Relaxed structures: In2MnTeO8

In In2MnTeO8, one In atom in 4 was replaced by Mg, Cd or Pb. All runs used one cell of 24 atoms, in which the atoms and the lattice relaxed.

In2MnTeO8 (Cmmm), spin-polarized, relaxed in PBEsol (our DFT code):
{"group": "Cmmm", "cell": {"a": 6.572, "b": 6.904, "c": 6.201}, "sites": [["In", "4l", 0, 0.5, 0.2414], ["Mn", "2a", 0, 0, 0], ["O", "4g", 0.2197, 0.5, 0], ["O", "4h", 0.2081, 0.5, 0.5], ["O", "8n", 0, 0.177, 0.251], ["Te", "2d", 0, 0, 0.5]]}

In2MnTeO8 (Cmmm), spin-polarized, relaxed in BEEF-vdW (VASP):
{"group": "Cmmm", "cell": {"a": 6.656, "b": 7.032, "c": 6.299}, "sites": [["In", "4l", 0, 0.5, 0.2424], ["Mn", "2a", 0, 0, 0], ["O", "4g", 0.2186, 0.5, 0], ["O", "4h", 0.209, 0.5, 0.5], ["O", "8n", 0, 0.1763, 0.2539], ["Te", "2d", 0, 0, 0.5]]}

In2MnTeO8 (Cmmm), spin-polarized, relaxed in r2SCAN+rVV10 (our DFT code):
{"group": "Cmmm", "cell": {"a": 6.553, "b": 6.868, "c": 6.186}, "sites": [["In", "4l", 0, 0.5, 0.2421], ["Mn", "2a", 0, 0, 0], ["O", "4g", 0.2194, 0.5, 0], ["O", "4h", 0.21, 0.5, 0.5], ["O", "8n", 0, 0.1779, 0.2535], ["Te", "2d", 0, 0, 0.5]]}

Mg substituting for In in In2MnTeO8 (Cmmm), 1 in 4, spin-polarized, relaxed in r2SCAN (our DFT code):
24
Lattice="6.5202 0 0 0 -6.8542 0 -3.2601 3.4271 -6.1353" pbc="T T T"
O -1.451 -3.427 -6.059
O 1.451 -3.427 -6.059
Mn 3.26 -3.427 -6.125
Mn 0 0 -6.114
In 3.26 0 -4.651
Mg 0 -3.427 -4.604
O 3.26 -2.198 -4.606
O 0 -1.241 -4.598
O 0 1.241 -4.598
O 3.26 2.198 -4.606
O -1.372 -3.427 -3.131
O 1.372 -3.427 -3.131
Te 3.26 -3.427 -3.075
Te 0 0 -3.092
O 1.898 0 -3.051
O 4.622 0 -3.051
In 0 -3.427 -1.552
O 0 -5.639 -1.546
O 3.26 -4.656 -1.544
O 3.26 -2.198 -1.544
O 0 -1.215 -1.546
In 3.26 0 -1.437
O 1.43 -3.427 -0.02
O 5.091 -3.427 -0.02

Mg substituting for In in In2MnTeO8 (Cmmm), 1 in 4, spin-polarized, relaxed in PBEsol (our DFT code):
24
Lattice="6.5104 0 0 0 -6.8565 0 -3.2552 3.4283 -6.1388" pbc="T T T"
O -1.462 -3.428 -6.061
O 1.462 -3.428 -6.061
Mn 3.255 -3.428 -6.135
Mn 0 0 -6.116
In 3.255 0 -4.655
Mg 0 -3.428 -4.627
O 3.255 -2.197 -4.621
O 0 -1.237 -4.619
O 0 1.237 -4.619
O 3.255 2.197 -4.621
O -1.355 -3.428 -3.139
O 1.355 -3.428 -3.139
Te 3.255 -3.428 -3.079
Te 0 0 -3.093
O 1.909 0 -3.047
O 4.601 0 -3.047
In 0 -3.428 -1.551
O 0 -5.641 -1.533
O 3.255 -4.653 -1.527
O 3.255 -2.204 -1.527
O 0 -1.215 -1.533
In 3.255 0 -1.417
O 1.436 -3.428 -0.02
O 5.074 -3.428 -0.02

Mg substituting for In in In2MnTeO8 (Cmmm), 1 in 4, spin-polarized, relaxed in BEEF-vdW (VASP):
24
Lattice="6.5969 0 0 0 -6.9776 0 -3.2984 3.4888 -6.2389" pbc="T T T"
O -1.467 -3.489 -6.159
O 1.467 -3.489 -6.159
Mn 3.298 -3.489 -6.228
Mn 0 0 -6.215
Mg 0 -3.489 -4.691
O 3.298 -2.242 -4.68
O 0 -1.255 -4.675
In 3.298 0 -4.724
O 0 1.255 -4.675
O 3.298 2.242 -4.68
O -1.379 -3.489 -3.192
O 1.379 -3.489 -3.192
Te 3.298 -3.489 -3.128
Te 0 0 -3.141
O 1.927 0 -3.1
O 4.67 0 -3.1
O 0 -5.745 -1.574
O 3.298 -4.731 -1.57
In 0 -3.489 -1.584
O 3.298 -2.247 -1.57
O 0 -1.233 -1.574
In 3.298 0 -1.455
O 1.446 -3.489 -0.02
O 5.15 -3.489 -0.02

Mg substituting for In in In2MnTeO8 (Cmmm), 1 in 4, spin-polarized, relaxed in r2SCAN+rVV10 (our DFT code):
24
Lattice="6.5047 0 0 0 -6.817 0 -3.2523 3.4085 -6.1266" pbc="T T T"
Mn 3.252 -3.408 -6.117
Mn 0 0 -6.106
O -1.448 -3.408 -6.048
O 1.448 -3.408 -6.048
Mg 0 -3.408 -4.599
O 3.252 -2.182 -4.601
O 0 -1.241 -4.593
In 3.252 0 -4.645
O 0 1.241 -4.593
O 3.252 2.182 -4.601
O -1.367 -3.408 -3.129
O 1.367 -3.408 -3.129
Te 3.252 -3.408 -3.072
Te 0 0 -3.089
O 1.894 0 -3.046
O 4.611 0 -3.046
O 0 -5.605 -1.541
O 3.252 -4.634 -1.541
In 0 -3.408 -1.549
O 3.252 -2.183 -1.541
O 0 -1.212 -1.541
In 3.252 0 -1.433
O 1.428 -3.408 -0.02
O 5.077 -3.408 -0.02

Cd substituting for In in In2MnTeO8 (Cmmm), 1 in 4, spin-polarized, relaxed in r2SCAN (our DFT code):
24
Lattice="6.609 0 0 0 -6.9378 0 -3.3045 3.4689 -6.1804" pbc="T T T"
Mn 3.304 -3.469 -6.165
O -1.858 0 -6.179
O 1.858 0 -6.179
Mn 0 0 -6.144
Cd 0 -3.469 -4.68
In 3.304 0 -4.682
O 3.304 -2.249 -4.62
O 0 -1.204 -4.629
O 0 1.204 -4.629
O 3.304 2.249 -4.62
O -1.425 -3.469 -3.055
O 1.425 -3.469 -3.055
Te 3.304 -3.469 -3.059
Te 0 0 -3.096
O 1.917 0 -3.092
O 4.692 0 -3.092
O 0 -5.703 -1.582
O 0 -1.235 -1.582
O 3.304 -4.714 -1.536
In 0 -3.469 -1.514
O 3.304 -2.224 -1.536
In 3.304 0 -1.507
O 1.781 0 -0.055
O 4.828 0 -0.055

Cd substituting for In in In2MnTeO8 (Cmmm), 1 in 4, spin-polarized, relaxed in PBEsol (our DFT code):
24
Lattice="6.5994 0 0 0 -6.9313 0 -3.2997 3.4656 -6.1867" pbc="T T T"
Mn 3.3 -3.466 -6.162
Mn 0 0 -6.147
Cd 0 -3.466 -4.697
O 0 -1.203 -4.651
In 3.3 0 -4.692
O 0 1.203 -4.651
O 3.3 -2.249 -4.643
O 3.3 2.249 -4.643
O -1.41 -3.466 -3.069
O 1.41 -3.466 -3.069
Te 3.3 -3.466 -3.058
Te 0 0 -3.094
O 1.928 0 -3.094
O 4.671 0 -3.094
O 0 -5.695 -1.571
O 0 -1.236 -1.571
O 3.3 -4.707 -1.515
In 0 -3.466 -1.515
O 3.3 -2.224 -1.515
In 3.3 0 -1.497
O 1.766 0 -0.055
O 4.834 0 -0.055
O 1.453 -3.466 0.001
O 5.147 -3.466 0.001

Cd substituting for In in In2MnTeO8 (Cmmm), 1 in 4, spin-polarized, relaxed in BEEF-vdW (VASP):
24
Lattice="6.6951 0 0 0 -7.0682 0 -3.3475 3.5341 -6.2949" pbc="T T T"
Mn 3.348 -3.534 -6.27
O -1.884 0 -6.292
Mn 0 0 -6.252
O 1.884 0 -6.292
Cd 0 -3.534 -4.769
In 3.348 0 -4.768
O 3.348 -2.301 -4.704
O 0 -1.216 -4.715
O 0 1.216 -4.715
O 3.348 2.301 -4.704
O 1.95 0 -3.153
O 4.745 0 -3.153
O -1.441 -3.534 -3.109
O 1.441 -3.534 -3.109
Te 3.348 -3.534 -3.106
Te 0 0 -3.149
O 0 -5.813 -1.622
O 3.348 -4.796 -1.559
O 3.348 -2.272 -1.559
O 0 -1.255 -1.622
In 0 -3.534 -1.543
In 3.348 0 -1.539
O 1.796 0 -0.066
O 4.899 0 -0.066

Cd substituting for In in In2MnTeO8 (Cmmm), 1 in 4, spin-polarized, relaxed in r2SCAN+rVV10 (our DFT code):
24
Lattice="6.5935 0 0 0 -6.8996 0 -3.2968 3.4498 -6.1706" pbc="T T T"
Mn 3.297 -3.45 -6.156
O -1.851 0 -6.17
O 1.851 0 -6.17
Mn 0 0 -6.135
Cd 0 -3.45 -4.675
In 3.297 0 -4.675
O 3.297 -2.232 -4.615
O 0 -1.202 -4.623
O 0 1.202 -4.623
O 3.297 2.232 -4.615
O -1.421 -3.45 -3.052
O 1.421 -3.45 -3.052
Te 3.297 -3.45 -3.055
Te 0 0 -3.091
O 1.912 0 -3.087
O 4.681 0 -3.087
O 0 -5.668 -1.577
O 0 -1.232 -1.577
O 3.297 -4.692 -1.531
In 0 -3.45 -1.511
O 3.297 -2.208 -1.531
In 3.297 0 -1.503
O 1.776 0 -0.054
O 4.817 0 -0.054

Pb substituting for In in In2MnTeO8 (Cmmm), 1 in 4, spin-polarized, relaxed in PBEsol (our DFT code) (doubtful):
24
Lattice="6.6418 0 0 0 -6.9053 0 -3.3209 3.4526 -6.2381" pbc="T T T"
Mn 3.321 -3.453 -6.202
O -1.856 0 -6.233
O 1.856 0 -6.233
Pb 0 -3.453 -4.742
O 3.321 -2.233 -4.735
O 0 -1.212 -4.663
In 3.321 0 -4.747
O 0 1.212 -4.663
O 3.321 2.233 -4.735
O -1.358 -3.453 -3.099
O 1.358 -3.453 -3.099
Te 3.321 -3.453 -3.112
Te 0 0 -3.089
O 1.941 0 -3.132
O 4.7 0 -3.132
In 3.321 0 -1.552
O 0 -5.682 -1.548
O 3.321 -4.68 -1.512
In 0 -3.453 -1.469
O 3.321 -2.226 -1.512
O 0 -1.223 -1.548
Mn 3.321 -3.453 -0.034
O 1.873 0 -0.034
O 4.768 0 -0.034

Pb substituting for In in In2MnTeO8 (Cmmm), 1 in 4, spin-polarized, relaxed in r2SCAN+rVV10 (our DFT code):
24
Lattice="6.564 0 0 0 -6.8585 0 -3.282 3.4293 -6.3169" pbc="T T T"
Mn 3.282 -3.429 -6.303
O -1.851 0 -6.309
O 1.851 0 -6.309
Pb 0 -3.429 -4.776
In 3.282 0 -4.789
O 3.282 -2.223 -4.731
O 3.282 2.223 -4.731
O 0 -1.25 -4.594
O 0 1.25 -4.594
Te 3.282 -3.429 -3.169
O 1.898 0 -3.168
O 4.666 0 -3.168
O -1.361 -3.429 -3.142
O 1.361 -3.429 -3.142
Te 0 0 -3.115
O 3.282 -4.691 -1.742
O 3.282 -2.168 -1.742
O 0 -5.645 -1.566
O 0 -1.213 -1.566
In 3.282 0 -1.594
In 0 -3.429 -1.493
Mn 3.282 -3.429 -0.015
O 1.871 0 -0.023
O 4.693 0 -0.023
